Relaxed structures from a DFT study of a neutral Sc atom on Al's site in clean AlN(10-10)

They can include metastable forms and reference structures, such as a clean host or a free molecule. Learned potentials proposed many of the starting structures, and made any amorphous part.

A slab (Al79H16N80Sc), relaxed in r2SCAN+rVV10 with the first 48 atoms held:
176
Lattice="12.4152 0 0 0 9.9456 0 0 0 25" pbc="T T F"
H 0 4.48 6
H 3.104 4.48 6
H 6.208 4.48 6
H 9.311 4.48 6
H 0 9.453 6
H 3.104 9.453 6
H 6.208 9.453 6
H 9.311 9.453 6
H 0 2.213 6.542
H 3.104 2.213 6.542
H 6.208 2.213 6.542
H 9.311 2.213 6.542
H 0 7.186 6.542
H 3.104 7.186 6.542
H 6.208 7.186 6.542
H 9.311 7.186 6.542
Al 0 0 7.501
Al 3.104 0 7.501
Al 6.208 0 7.501
Al 9.311 0 7.501
N 0 1.898 7.501
N 3.104 1.898 7.501
N 6.208 1.898 7.501
N 9.311 1.898 7.501
Al 0 4.973 7.501
Al 3.104 4.973 7.501
Al 6.208 4.973 7.501
Al 9.311 4.973 7.501
N 0 6.871 7.501
N 3.104 6.871 7.501
N 6.208 6.871 7.501
N 9.311 6.871 7.501
Al 1.552 2.486 8.397
Al 4.656 2.486 8.397
Al 7.76 2.486 8.397
Al 10.863 2.486 8.397
N 1.552 4.385 8.397
N 4.656 4.385 8.397
N 7.76 4.385 8.397
N 10.863 4.385 8.397
Al 1.552 7.459 8.397
Al 4.656 7.459 8.397
Al 7.76 7.459 8.397
Al 10.863 7.459 8.397
N 1.552 9.357 8.397
N 4.656 9.357 8.397
N 7.76 9.357 8.397
N 10.863 9.357 8.397
N 1.553 1.88 10.175
N 4.656 1.88 10.175
N 7.759 1.88 10.175
N 10.863 1.88 10.176
Al 1.552 4.949 10.184
Al 4.656 4.949 10.184
Al 7.759 4.949 10.184
Al 10.863 4.949 10.184
N 1.552 6.853 10.176
N 4.656 6.853 10.176
N 7.759 6.853 10.176
N 10.863 6.853 10.176
Al 1.552 9.922 10.183
Al 4.656 9.922 10.183
Al 7.759 9.922 10.183
Al 10.863 9.922 10.184
Al 0.001 2.471 11.079
Al 3.105 2.471 11.081
Al 6.207 2.471 11.081
Al 9.31 2.471 11.079
N 0 4.367 11.089
N 3.104 4.367 11.089
N 6.207 4.367 11.089
N 9.311 4.367 11.089
Al 0 7.444 11.08
Al 3.104 7.443 11.08
Al 6.208 7.443 11.08
Al 9.311 7.444 11.08
N 0 9.339 11.088
N 3.104 9.339 11.088
N 6.207 9.339 11.088
N 9.311 9.339 11.088
N 0.002 1.88 12.87
N 3.106 1.879 12.871
N 6.206 1.879 12.871
N 9.309 1.88 12.87
Al 0.002 4.952 12.88
Al 3.105 4.952 12.88
Al 6.207 4.952 12.88
Al 9.31 4.952 12.88
N 0.001 6.852 12.872
N 3.104 6.852 12.872
N 6.207 6.852 12.872
N 9.31 6.852 12.872
Al 0.001 9.926 12.879
Al 3.104 9.926 12.879
Al 6.207 9.926 12.879
Al 9.31 9.926 12.879
Al 1.556 2.472 13.765
Al 4.656 2.469 13.77
Al 7.755 2.472 13.765
Al 10.863 2.472 13.755
N 1.553 4.368 13.776
N 4.656 4.365 13.776
N 7.758 4.368 13.776
N 10.863 4.367 13.774
Al 1.553 7.444 13.764
Al 4.656 7.444 13.762
Al 7.758 7.443 13.764
Al 10.863 7.444 13.761
N 1.553 9.339 13.774
N 4.656 9.339 13.774
N 7.759 9.339 13.774
N 10.863 9.339 13.772
N 10.863 1.875 15.549
N 1.56 1.883 15.559
N 4.656 1.876 15.566
N 7.751 1.883 15.559
Al 1.555 4.941 15.582
Al 4.656 4.943 15.58
Al 7.756 4.941 15.582
Al 10.863 4.945 15.578
N 1.552 6.847 15.563
N 4.656 6.847 15.559
N 7.759 6.847 15.563
N 10.863 6.85 15.56
Al 1.554 9.925 15.575
Al 4.656 9.921 15.576
Al 7.757 9.925 15.575
Al 10.863 9.918 15.575
Al -0.001 2.477 16.406
Al 9.312 2.477 16.406
Al 3.106 7.445 16.42
Al 6.206 7.445 16.42
Al 0.001 7.457 16.415
Al 9.311 7.457 16.415
Al 3.119 2.486 16.452
Al 6.192 2.486 16.452
N 0 4.364 16.46
N 3.108 4.375 16.468
N 6.203 4.375 16.468
N 9.311 4.364 16.46
N 0.002 9.343 16.457
N 3.105 9.33 16.455
N 6.206 9.33 16.455
N 9.31 9.343 16.457
N 3.042 1.848 18.244
N 6.269 1.848 18.244
N 9.332 1.853 18.245
N 12.394 1.853 18.245
Al 3.126 4.911 18.34
Al 6.185 4.911 18.34
Al 9.313 4.936 18.331
Al 12.414 4.936 18.331
N -0.001 6.828 18.251
N 3.121 6.834 18.271
N 6.19 6.834 18.271
N 9.312 6.828 18.251
Al 3.073 9.911 18.306
Al 6.238 9.911 18.306
Al 9.314 9.899 18.334
Al 12.412 9.899 18.334
Al 1.519 2.612 18.858
Al 7.793 2.612 18.858
Al 10.863 2.606 18.891
Al 1.553 7.556 18.896
Al 4.656 7.626 18.901
Al 7.758 7.556 18.896
Al 10.863 7.566 18.894
N 4.656 4.299 19.134
N 1.553 4.357 19.106
N 7.759 4.357 19.106
N 10.863 4.354 19.105
N 1.547 9.304 19.105
N 7.765 9.304 19.105
N 10.863 9.313 19.104
N 4.656 9.397 19.116
Sc 4.656 2.386 19.408

A slab (Al79H16N80Sc), relaxed in r2SCAN+rVV10 with the first 48 atoms held:
176
Lattice="12.4152 0 0 0 9.9456 0 0 0 25" pbc="T T F"
H 0 4.48 6
H 3.104 4.48 6
H 6.208 4.48 6
H 9.311 4.48 6
H 0 9.453 6
H 3.104 9.453 6
H 6.208 9.453 6
H 9.311 9.453 6
H 0 2.213 6.542
H 3.104 2.213 6.542
H 6.208 2.213 6.542
H 9.311 2.213 6.542
H 0 7.186 6.542
H 3.104 7.186 6.542
H 6.208 7.186 6.542
H 9.311 7.186 6.542
Al 0 0 7.501
Al 3.104 0 7.501
Al 6.208 0 7.501
Al 9.311 0 7.501
N 0 1.898 7.501
N 3.104 1.898 7.501
N 6.208 1.898 7.501
N 9.311 1.898 7.501
Al 0 4.973 7.501
Al 3.104 4.973 7.501
Al 6.208 4.973 7.501
Al 9.311 4.973 7.501
N 0 6.871 7.501
N 3.104 6.871 7.501
N 6.208 6.871 7.501
N 9.311 6.871 7.501
Al 1.552 2.486 8.397
Al 4.656 2.486 8.397
Al 7.76 2.486 8.397
Al 10.863 2.486 8.397
N 1.552 4.385 8.397
N 4.656 4.385 8.397
N 7.76 4.385 8.397
N 10.863 4.385 8.397
Al 1.552 7.459 8.397
Al 4.656 7.459 8.397
Al 7.76 7.459 8.397
Al 10.863 7.459 8.397
N 1.552 9.357 8.397
N 4.656 9.357 8.397
N 7.76 9.357 8.397
N 10.863 9.357 8.397
N 1.552 1.88 10.176
N 4.656 1.88 10.176
N 7.76 1.88 10.176
N 10.863 1.88 10.176
Al 1.552 4.949 10.184
Al 4.655 4.949 10.184
Al 7.76 4.949 10.183
Al 10.863 4.949 10.183
N 1.552 6.853 10.175
N 4.655 6.853 10.175
N 7.76 6.852 10.175
N 10.863 6.852 10.175
Al 1.552 9.922 10.184
Al 4.656 9.922 10.184
Al 7.76 9.922 10.183
Al 10.862 9.922 10.183
Al 0 2.471 11.081
Al 3.104 2.47 11.082
Al 6.207 2.471 11.081
Al 9.311 2.47 11.082
N 0 4.366 11.088
N 3.104 4.367 11.089
N 6.208 4.366 11.088
N 9.311 4.366 11.088
Al 0 7.443 11.079
Al 3.104 7.444 11.081
Al 6.208 7.443 11.079
Al 9.311 7.444 11.079
N 3.104 9.339 11.088
N 6.209 9.339 11.086
N 9.311 9.34 11.091
N 12.414 9.339 11.086
N 0.001 1.88 12.874
N 3.104 1.878 12.874
N 6.207 1.88 12.874
N 9.311 1.879 12.876
Al 0 4.952 12.878
Al 3.104 4.953 12.88
Al 6.207 4.952 12.878
Al 9.311 4.952 12.878
N 0 6.851 12.869
N 3.104 6.853 12.873
N 6.208 6.851 12.869
N 9.311 6.852 12.869
Al 3.104 9.924 12.88
Al 6.21 9.926 12.876
Al 9.311 9.924 12.884
Al 12.413 9.926 12.876
Al 1.553 2.47 13.767
Al 4.654 2.47 13.767
Al 7.758 2.47 13.766
Al 10.865 2.47 13.766
N 1.552 4.365 13.773
N 4.656 4.365 13.773
N 7.759 4.365 13.772
N 10.863 4.365 13.772
Al 1.55 7.446 13.763
Al 4.657 7.446 13.763
Al 7.759 7.444 13.759
Al 10.863 7.444 13.759
N 1.545 9.341 13.767
N 4.663 9.341 13.767
N 7.757 9.34 13.777
N 10.866 9.34 13.777
N 1.558 1.879 15.57
N 4.649 1.879 15.57
N 7.757 1.874 15.567
N 10.866 1.874 15.567
Al 1.546 4.947 15.574
Al 4.661 4.947 15.574
Al 7.759 4.944 15.574
Al 10.864 4.944 15.574
N 1.545 6.847 15.559
N 4.663 6.847 15.559
N 7.759 6.85 15.554
N 10.864 6.85 15.554
Al 1.553 9.917 15.572
Al 4.655 9.917 15.572
Al 7.755 9.915 15.584
Al 10.868 9.915 15.584
Al 0.004 2.469 16.429
Al 3.104 2.499 16.435
Al 6.204 2.469 16.429
Al 9.311 2.484 16.418
Al 9.311 7.447 16.415
Al 3.104 7.451 16.411
Al 6.211 7.461 16.417
Al 12.412 7.461 16.417
N 3.104 9.315 16.397
N 3.104 4.387 16.456
N 6.209 4.354 16.455
N 9.311 4.369 16.453
N 12.413 4.354 16.455
N 0.008 9.349 16.482
N 6.199 9.349 16.482
N 9.311 9.334 16.45
N 9.311 1.853 18.247
N 6.251 6.815 18.226
N 12.371 6.815 18.226
N 0.025 1.854 18.288
N 6.183 1.854 18.288
N 3.104 2.003 18.307
Al 6.242 4.938 18.313
Al 9.311 4.92 18.332
Al 12.381 4.938 18.313
Al 3.104 4.963 18.318
N 9.311 6.818 18.254
N 3.104 6.871 18.26
Al 9.311 9.905 18.315
Al 6.223 9.883 18.383
Al 12.4 9.883 18.383
Sc 3.104 9.855 18.473
Al 7.76 2.578 18.904
Al 10.862 2.578 18.904
Al 1.535 2.694 18.921
Al 4.673 2.694 18.921
Al 7.774 7.577 18.898
Al 10.849 7.577 18.898
Al 1.501 7.467 18.954
Al 4.706 7.467 18.954
N 7.766 4.326 19.1
N 10.857 4.326 19.1
N 1.535 4.447 19.112
N 4.673 4.447 19.113
N 7.79 9.323 19.105
N 10.833 9.323 19.105
N 1.415 9.192 19.287
N 4.792 9.192 19.287

A slab (Al79H16N80Sc), relaxed in r2SCAN+rVV10 with the first 48 atoms held:
176
Lattice="12.4152 0 0 0 9.9456 0 0 0 25" pbc="T T F"
H 0 4.48 6
H 3.104 4.48 6
H 6.208 4.48 6
H 9.311 4.48 6
H 0 9.453 6
H 3.104 9.453 6
H 6.208 9.453 6
H 9.311 9.453 6
H 0 2.213 6.542
H 3.104 2.213 6.542
H 6.208 2.213 6.542
H 9.311 2.213 6.542
H 0 7.186 6.542
H 3.104 7.186 6.542
H 6.208 7.186 6.542
H 9.311 7.186 6.542
Al 0 0 7.501
Al 3.104 0 7.501
Al 6.208 0 7.501
Al 9.311 0 7.501
N 0 1.898 7.501
N 3.104 1.898 7.501
N 6.208 1.898 7.501
N 9.311 1.898 7.501
Al 0 4.973 7.501
Al 3.104 4.973 7.501
Al 6.208 4.973 7.501
Al 9.311 4.973 7.501
N 0 6.871 7.501
N 3.104 6.871 7.501
N 6.208 6.871 7.501
N 9.311 6.871 7.501
Al 1.552 2.486 8.397
Al 4.656 2.486 8.397
Al 7.76 2.486 8.397
Al 10.863 2.486 8.397
N 1.552 4.385 8.397
N 4.656 4.385 8.397
N 7.76 4.385 8.397
N 10.863 4.385 8.397
Al 1.552 7.459 8.397
Al 4.656 7.459 8.397
Al 7.76 7.459 8.397
Al 10.863 7.459 8.397
N 1.552 9.357 8.397
N 4.656 9.357 8.397
N 7.76 9.357 8.397
N 10.863 9.357 8.397
N 1.552 1.88 10.175
N 4.656 1.88 10.175
N 7.763 1.879 10.172
N 10.86 1.879 10.172
Al 1.552 4.949 10.184
Al 4.655 4.949 10.184
Al 7.76 4.95 10.184
Al 10.862 4.95 10.184
N 1.552 6.853 10.176
N 4.655 6.853 10.176
N 7.76 6.853 10.176
N 10.863 6.853 10.176
Al 1.551 9.921 10.184
Al 4.656 9.921 10.184
Al 7.76 9.921 10.184
Al 10.862 9.921 10.184
Al 3.104 2.47 11.081
Al 6.213 2.472 11.072
Al 9.311 2.469 11.082
Al 12.41 2.472 11.072
N -0.001 4.368 11.088
N 3.104 4.366 11.091
N 6.208 4.368 11.088
N 9.311 4.366 11.091
Al -0.001 7.443 11.081
Al 3.104 7.444 11.082
Al 6.208 7.443 11.081
Al 9.311 7.443 11.082
N -0.001 9.338 11.089
N 3.104 9.341 11.091
N 6.209 9.338 11.089
N 9.311 9.339 11.093
N 3.104 1.883 12.878
N 6.221 1.88 12.854
N 9.311 1.878 12.875
N 12.402 1.88 12.854
Al 3.104 4.95 12.882
Al 6.211 4.952 12.88
Al 9.311 4.951 12.882
Al 12.412 4.952 12.88
N 3.104 6.849 12.874
N 6.21 6.851 12.874
N 9.311 6.852 12.875
N 12.413 6.851 12.874
Al 3.104 9.926 12.884
Al 6.209 9.927 12.879
Al 9.311 9.925 12.885
Al 12.413 9.927 12.879
Al 1.531 2.473 13.747
Al 4.676 2.474 13.747
Al 7.761 2.467 13.769
Al 10.862 2.467 13.769
N 1.549 4.372 13.779
N 4.658 4.372 13.779
N 7.76 4.364 13.778
N 10.863 4.364 13.778
Al 1.551 7.442 13.762
Al 4.656 7.442 13.762
Al 7.76 7.445 13.767
Al 10.863 7.445 13.767
N 1.552 9.331 13.771
N 4.656 9.331 13.771
N 7.758 9.341 13.783
N 10.865 9.341 13.783
N 1.435 1.836 15.503
N 4.772 1.836 15.503
N 7.776 1.876 15.573
N 10.846 1.876 15.573
Al 7.762 4.944 15.581
Al 10.861 4.944 15.581
Al 1.551 4.964 15.583
Al 4.657 4.964 15.584
N 7.762 6.846 15.563
N 10.861 6.846 15.563
N 1.553 6.878 15.57
N 4.655 6.878 15.571
Al 1.521 9.898 15.575
Al 4.687 9.898 15.575
Al 7.763 9.917 15.59
Al 10.859 9.917 15.59
Al 6.233 2.483 16.436
Al 9.311 2.485 16.432
Al 12.389 2.483 16.436
Al 9.311 7.447 16.427
Al 3.104 7.489 16.442
Al 6.217 7.452 16.431
Al 12.406 7.452 16.431
Sc 3.104 2.366 16.525
N -0.001 4.369 16.464
N 3.104 4.435 16.472
N 6.208 4.369 16.464
N 9.311 4.369 16.467
N 6.22 9.331 16.483
N 9.311 9.331 16.469
N 12.403 9.331 16.483
N 3.104 9.422 16.504
N 9.311 1.845 18.267
N 0.018 1.852 18.293
N 6.19 1.852 18.294
Al 3.104 4.938 18.344
Al 6.218 4.921 18.334
Al 9.312 4.92 18.343
Al 12.405 4.92 18.333
N 3.104 6.834 18.268
N 6.224 6.813 18.26
N 9.311 6.82 18.268
N 12.399 6.813 18.26
Al 9.311 9.892 18.341
Al 0.005 9.887 18.36
Al 6.203 9.887 18.36
Al 3.104 9.872 18.477
N 3.104 1.807 18.599
Al 7.762 2.578 18.915
Al 10.861 2.578 18.915
Al 1.537 7.524 18.922
Al 4.67 7.524 18.922
Al 7.764 7.565 18.91
Al 10.859 7.565 18.91
Al 1.53 2.605 19.045
Al 4.678 2.605 19.045
N 7.762 4.328 19.109
N 10.861 4.328 19.109
N 1.545 4.367 19.116
N 4.662 4.367 19.116
N 7.764 9.313 19.116
N 10.859 9.314 19.116
N 1.528 9.264 19.152
N 4.68 9.264 19.152

A slab (Al79H16N80Sc), relaxed in r2SCAN+rVV10 with the first 48 atoms held:
176
Lattice="12.4152 0 0 0 9.9456 0 0 0 25" pbc="T T F"
H 0 4.48 6
H 3.104 4.48 6
H 6.208 4.48 6
H 9.311 4.48 6
H 0 9.453 6
H 3.104 9.453 6
H 6.208 9.453 6
H 9.311 9.453 6
H 0 2.213 6.542
H 3.104 2.213 6.542
H 6.208 2.213 6.542
H 9.311 2.213 6.542
H 0 7.186 6.542
H 3.104 7.186 6.542
H 6.208 7.186 6.542
H 9.311 7.186 6.542
Al 0 0 7.501
Al 3.104 0 7.501
Al 6.208 0 7.501
Al 9.311 0 7.501
N 0 1.898 7.501
N 3.104 1.898 7.501
N 6.208 1.898 7.501
N 9.311 1.898 7.501
Al 0 4.973 7.501
Al 3.104 4.973 7.501
Al 6.208 4.973 7.501
Al 9.311 4.973 7.501
N 0 6.871 7.501
N 3.104 6.871 7.501
N 6.208 6.871 7.501
N 9.311 6.871 7.501
Al 1.552 2.486 8.397
Al 4.656 2.486 8.397
Al 7.76 2.486 8.397
Al 10.863 2.486 8.397
N 1.552 4.385 8.397
N 4.656 4.385 8.397
N 7.76 4.385 8.397
N 10.863 4.385 8.397
Al 1.552 7.459 8.397
Al 4.656 7.459 8.397
Al 7.76 7.459 8.397
Al 10.863 7.459 8.397
N 1.552 9.357 8.397
N 4.656 9.357 8.397
N 7.76 9.357 8.397
N 10.863 9.357 8.397
N 1.549 1.882 10.177
N 4.656 1.88 10.177
N 7.762 1.882 10.177
N 10.863 1.88 10.177
Al 1.55 4.948 10.184
Al 4.656 4.949 10.185
Al 7.761 4.948 10.184
Al 10.863 4.949 10.185
N 1.549 6.851 10.175
N 4.656 6.854 10.178
N 7.763 6.851 10.175
N 10.863 6.853 10.176
Al 1.544 9.924 10.178
Al 4.656 9.92 10.181
Al 7.767 9.924 10.178
Al 10.863 9.922 10.185
Al -0.001 2.471 11.085
Al 3.103 2.471 11.081
Al 6.208 2.471 11.081
Al 9.312 2.471 11.085
N -0.001 4.367 11.093
N 3.103 4.365 11.089
N 6.208 4.365 11.089
N 9.312 4.367 11.093
Al -0.001 7.443 11.083
Al 3.099 7.445 11.078
Al 6.212 7.445 11.078
Al 9.312 7.443 11.083
N 3.091 9.34 11.069
N 6.221 9.34 11.069
N 9.313 9.339 11.094
N 12.413 9.339 11.094
N -0.001 1.878 12.878
N 3.105 1.884 12.877
N 6.206 1.884 12.877
N 9.312 1.878 12.878
Al -0.001 4.952 12.885
Al 3.095 4.953 12.879
Al 6.216 4.953 12.879
Al 9.313 4.952 12.885
N 3.09 6.845 12.87
N 6.221 6.845 12.87
N 9.313 6.853 12.877
N 12.413 6.853 12.877
Al 3.093 9.925 12.853
Al 6.219 9.925 12.853
Al 9.314 9.924 12.886
Al 12.412 9.924 12.886
N 4.656 9.296 13.645
Al 4.656 7.422 13.738
Al 1.551 2.467 13.772
Al 4.656 2.5 13.765
Al 7.761 2.467 13.772
Al 10.863 2.471 13.772
N 1.549 4.361 13.781
N 4.656 4.398 13.777
N 7.762 4.361 13.781
N 10.863 4.367 13.783
Al 1.549 7.445 13.771
Al 7.763 7.445 13.771
Al 10.863 7.442 13.774
N 1.552 9.344 13.788
N 7.759 9.344 13.788
N 10.863 9.339 13.787
N 1.551 1.881 15.576
N 7.76 1.881 15.576
N 10.863 1.878 15.571
N 4.656 1.994 15.58
Al 1.538 4.945 15.584
Al 7.773 4.945 15.584
Al 10.863 4.943 15.59
Al 4.656 4.96 15.592
N 1.532 6.839 15.563
N 7.779 6.839 15.564
N 10.863 6.846 15.572
N 4.656 6.902 15.581
Al 1.511 9.916 15.603
Sc 4.656 9.857 15.621
Al 7.8 9.916 15.603
Al 10.863 9.92 15.595
Al 3.091 2.522 16.442
Al 6.221 2.522 16.442
Al 9.315 2.48 16.438
Al 12.411 2.48 16.438
Al 9.318 7.455 16.437
Al 12.409 7.455 16.437
N 3.094 4.407 16.479
N 6.218 4.407 16.479
N 9.315 4.364 16.474
N 12.412 4.364 16.474
Al 3.064 7.417 16.462
Al 6.248 7.417 16.462
N 9.335 9.34 16.489
N 12.391 9.34 16.489
N 2.958 9.279 16.568
N 6.354 9.279 16.568
N 3.095 1.853 18.274
N 6.216 1.853 18.274
N 9.315 1.851 18.276
N 12.412 1.851 18.276
Al 0.001 4.928 18.348
Al 9.311 4.928 18.348
N 0.003 6.829 18.275
N 3.098 6.823 18.307
N 6.214 6.823 18.307
N 9.309 6.829 18.275
Al 3.1 4.928 18.368
Al 6.211 4.928 18.368
Al 3.066 9.899 18.396
Al 6.246 9.899 18.396
Al 9.317 9.896 18.373
Al 12.409 9.896 18.373
Al 1.545 2.59 18.925
Al 4.656 2.58 18.913
Al 7.767 2.59 18.925
Al 10.863 2.597 18.919
Al 1.544 7.577 18.941
Al 4.656 7.577 18.917
Al 7.768 7.576 18.941
Al 10.863 7.563 18.923
N 1.546 4.338 19.122
N 4.656 4.328 19.112
N 7.765 4.338 19.122
N 10.863 4.347 19.114
N 4.656 9.331 19.104
N 10.863 9.309 19.138
N 1.528 9.322 19.193
N 7.784 9.322 19.193

A slab (Al79H16N80Sc), relaxed in r2SCAN+rVV10 with the first 48 atoms held:
176
Lattice="12.4152 0 0 0 9.9456 0 0 0 25" pbc="T T F"
H 0 4.48 6
H 3.104 4.48 6
H 6.208 4.48 6
H 9.311 4.48 6
H 0 9.453 6
H 3.104 9.453 6
H 6.208 9.453 6
H 9.311 9.453 6
H 0 2.213 6.542
H 3.104 2.213 6.542
H 6.208 2.213 6.542
H 9.311 2.213 6.542
H 0 7.186 6.542
H 3.104 7.186 6.542
H 6.208 7.186 6.542
H 9.311 7.186 6.542
Al 0 0 7.501
Al 3.104 0 7.501
Al 6.208 0 7.501
Al 9.311 0 7.501
N 0 1.898 7.501
N 3.104 1.898 7.501
N 6.208 1.898 7.501
N 9.311 1.898 7.501
Al 0 4.973 7.501
Al 3.104 4.973 7.501
Al 6.208 4.973 7.501
Al 9.311 4.973 7.501
N 0 6.871 7.501
N 3.104 6.871 7.501
N 6.208 6.871 7.501
N 9.311 6.871 7.501
Al 1.552 2.486 8.397
Al 4.656 2.486 8.397
Al 7.76 2.486 8.397
Al 10.863 2.486 8.397
N 1.552 4.385 8.397
N 4.656 4.385 8.397
N 7.76 4.385 8.397
N 10.863 4.385 8.397
Al 1.552 7.459 8.397
Al 4.656 7.459 8.397
Al 7.76 7.459 8.397
Al 10.863 7.459 8.397
N 1.552 9.357 8.397
N 4.656 9.357 8.397
N 7.76 9.357 8.397
N 10.863 9.357 8.397
N 1.554 1.887 10.182
N 4.654 1.887 10.182
N 7.76 1.879 10.179
N 10.863 1.879 10.179
Al 1.543 4.949 10.184
Al 4.665 4.949 10.184
Al 7.76 4.949 10.187
Al 10.862 4.949 10.187
N 1.538 6.844 10.174
N 4.669 6.844 10.175
N 7.761 6.854 10.178
N 10.862 6.854 10.178
Al 1.542 9.925 10.166
Al 4.666 9.925 10.166
Al 7.761 9.921 10.187
Al 10.862 9.921 10.187
N 3.104 9.292 10.962
Al 3.104 2.504 11.083
Al 6.21 2.468 11.091
Al 9.311 2.471 11.087
Al 12.413 2.468 11.091
N 3.104 4.4 11.093
N 6.211 4.363 11.098
N 9.311 4.367 11.096
N 12.412 4.363 11.098
Al 3.104 7.418 11.057
Al 6.211 7.444 11.089
Al 9.311 7.442 11.089
Al 12.412 7.444 11.089
N -0.001 9.345 11.105
N 6.208 9.345 11.105
N 9.311 9.34 11.098
N 6.21 1.884 12.889
N 9.311 1.882 12.881
N 12.413 1.884 12.889
N 3.104 1.993 12.89
Al 3.104 4.967 12.897
Al 6.22 4.952 12.889
Al 9.311 4.95 12.891
Al 12.403 4.952 12.889
N 6.225 6.843 12.878
N 9.311 6.848 12.882
N 12.398 6.843 12.878
N 3.104 6.904 12.893
Sc 3.104 9.864 12.912
Al 6.249 9.925 12.907
Al 9.311 9.929 12.891
Al 12.374 9.925 12.907
Al 1.54 2.504 13.789
Al 4.667 2.504 13.789
Al 7.764 2.471 13.784
Al 10.859 2.471 13.783
N 1.543 4.399 13.798
N 4.665 4.399 13.798
N 7.764 4.364 13.793
N 10.859 4.364 13.793
Al 1.514 7.416 13.806
Al 4.694 7.416 13.806
Al 7.767 7.445 13.781
Al 10.855 7.445 13.781
N 7.787 9.339 13.801
N 10.835 9.339 13.801
N 1.41 9.287 13.881
N 4.798 9.287 13.881
N 1.547 1.88 15.585
N 4.661 1.879 15.585
N 7.762 1.875 15.583
N 10.861 1.875 15.583
Al 1.548 4.944 15.613
Al 4.659 4.944 15.613
Al 7.761 4.945 15.599
Al 10.862 4.945 15.599
N 1.548 6.841 15.606
N 4.66 6.841 15.606
N 7.76 6.85 15.583
N 10.863 6.85 15.583
Al 1.52 9.916 15.64
Al 4.688 9.916 15.64
Al 7.767 9.914 15.609
Al 10.856 9.914 15.609
Al 3.104 2.476 16.444
Al 6.214 2.48 16.45
Al 9.311 2.48 16.447
Al 12.409 2.48 16.45
Al 3.104 7.455 16.449
Al 9.311 7.453 16.448
N 3.104 4.361 16.482
N 6.213 4.364 16.486
N 9.311 4.367 16.482
N 12.41 4.364 16.486
Al 6.215 7.455 16.456
Al 12.408 7.455 16.456
N 3.104 9.344 16.483
N 6.23 9.34 16.522
N 9.311 9.338 16.499
N 12.392 9.34 16.522
N 3.104 1.851 18.284
N 6.21 1.853 18.291
N 9.311 1.852 18.287
N 12.413 1.853 18.291
N 3.104 6.827 18.287
N 6.212 6.825 18.292
N 9.311 6.826 18.285
N 12.411 6.825 18.292
Al 3.104 4.926 18.358
Al 6.21 4.926 18.362
Al 9.311 4.927 18.359
Al 12.412 4.926 18.362
Al 3.104 9.898 18.368
Al 6.217 9.899 18.384
Al 9.311 9.897 18.376
Al 12.406 9.899 18.384
Al 1.552 2.593 18.925
Al 4.656 2.593 18.925
Al 7.762 2.594 18.931
Al 10.861 2.594 18.931
Al 1.551 7.564 18.929
Al 4.657 7.564 18.929
Al 7.762 7.566 18.937
Al 10.86 7.566 18.937
N 1.552 4.343 19.122
N 4.656 4.343 19.123
N 7.762 4.343 19.128
N 10.861 4.343 19.128
N 1.552 9.314 19.132
N 4.656 9.314 19.133
N 7.765 9.313 19.155
N 10.858 9.313 19.155
